Relaxed crystal structures

Ga2SnTe4 (I422), relaxed in r2SCAN+rVV10:
{"group": "I422", "cell": {"a": 8.031, "c": 6.68}, "sites": [["Ga", "4c", 0, 0.5, 0], ["Sn", "2a", 0, 0, 0], ["Te", "8j", 0.1798, 0.6798, 0.25]]}

Ga4SnTe9 (P4), relaxed in r2SCAN+rVV10:
{"group": "P4", "cell": {"a": 8.052, "c": 6.82}, "sites": [["Ga", "2c", 0, 0.5, 0.25], ["Ga", "2c", 0, 0.5, 0.7393], ["Sn", "1b", 0.5, 0.5, 0.6415], ["Te", "1a", 0, 0, -0.0094], ["Te", "4d", 0.3283, 0.1807, -0.0049], ["Te", "4d", 0.6805, 0.1772, 0.4948]]}

Sb2Te3 (Pnma), relaxed in r2SCAN+rVV10:
{"group": "Pnma", "cell": {"a": 13.82, "b": 4.076, "c": 11.847}, "sites": [["Sb", "4c", 0.0914, 0.25, 0.3652], ["Sb", "4c", 0.3639, 0.25, 0.5101], ["Te", "4c", 0.0366, 0.25, 0.8582], ["Te", "4c", 0.3691, 0.25, 0.0387], ["Te", "4c", 0.2771, 0.25, 0.7397]]}

Sb2Te3 (Pnma), no spin, relaxed in r2SCAN+rVV10:
{"group": "Pnma", "cell": {"a": 11.007, "b": 4.269, "c": 14.708}, "sites": [["Sb", "4c", 0.0376, 0.25, 0.1295], ["Sb", "4c", 0.1548, 0.25, 0.5463], ["Te", "4c", 0.1594, 0.25, 0.9589], ["Te", "4c", 0.31, 0.25, 0.711], ["Te", "4c", 0.4916, 0.25, 0.1301]]}

Sb2Te3 (Pnma), relaxed in r2SCAN+rVV10:
{"group": "Pnma", "cell": {"a": 11.008, "b": 4.27, "c": 14.697}, "sites": [["Sb", "4c", 0.0377, 0.25, 0.1297], ["Sb", "4c", 0.155, 0.25, 0.5461], ["Te", "4c", 0.1593, 0.25, 0.9588], ["Te", "4c", 0.3099, 0.25, 0.7111], ["Te", "4c", 0.4913, 0.25, 0.1301]]}

Sb2Te3 (C2/m), relaxed in r2SCAN+rVV10:
{"group": "C2/m", "cell": {"a": 15.03, "b": 4.264, "c": 10.443, "beta": 95.76}, "sites": [["Sb", "4i", 0.6139, 0, 0.4514], ["Sb", "4i", 0.1979, 0, 0.1394], ["Te", "4i", 0.0283, 0, 0.2883], ["Te", "4i", 0.7799, 0, 0.3412], ["Te", "4i", 0.3775, 0, 0.0392]]}
